Relaxed surfaces of CaAl2Pt2 (I4/mmm)

Miller indices refer to the conventional cell with roughly a = 4.1 Å, c = 11.3 Å. A slab's termination, or an adsorbate's site, needn't be the most stable one. Unless it was free, the lattice is the bulk crystal's, which may come from another functional.

A (103) slab (6 Al, 3 Ca and 6 Pt atoms), relaxed in RPBE:
15
Lattice="4.1338 0 0 -2.0669 8.4489 0 0 0 22.0397" pbc="T T F"
Al 2.067 1.958 7.641
Pt 0.001 7.884 7.912
Ca 2.066 5.382 8.245
Pt 0 2.933 8.593
Al 0.001 0.421 8.92
Al 0.001 7.358 10.338
Pt -0.001 4.847 10.615
Ca 2.067 2.381 11.02
Pt 2.068 8.364 11.425
Al 2.066 5.854 11.702
Al -0.001 4.341 13.119
Pt 0 1.83 13.447
Ca 0.001 7.829 13.795
Pt 2.066 5.327 14.128
Al 2.067 2.804 14.398

A (103) slab with H added as an adsorbate (12 Al, 6 Ca, 1 H and 12 Pt atoms), relaxed in RPBE with the first 16 atoms held:
31
Lattice="8.2675 0 0 -2.0669 8.4489 0 0 0 22.0397" pbc="T T F"
Al 2.067 1.958 6.391
Al 6.201 1.958 6.391
Pt 0.001 7.884 6.662
Pt 4.135 7.884 6.662
Ca 2.066 5.382 6.995
Ca 6.2 5.382 6.995
Pt 0 2.933 7.343
Pt 4.134 2.933 7.343
Al 0.001 0.421 7.67
Al 4.135 0.421 7.67
Al 0.001 7.358 9.088
Al 4.134 7.358 9.088
Pt -0.001 4.847 9.365
Pt 4.133 4.847 9.365
Ca 2.067 2.381 9.77
Ca 6.201 2.381 9.77
Pt 2.068 8.362 10.181
Pt 6.199 8.362 10.173
Al 6.197 5.85 10.447
Al 2.068 5.86 10.468
Al 4.144 4.333 11.869
Al -0.016 4.357 11.878
Pt 0.009 1.841 12.158
Pt 4.123 1.816 12.181
Ca -0.025 7.807 12.622
Ca 4.163 7.849 12.612
Pt 2.07 5.329 12.878
Pt 6.189 5.398 12.914
Al 2.068 2.812 13.13
Al 6.198 2.851 13.082
H 6.201 6.828 13.857
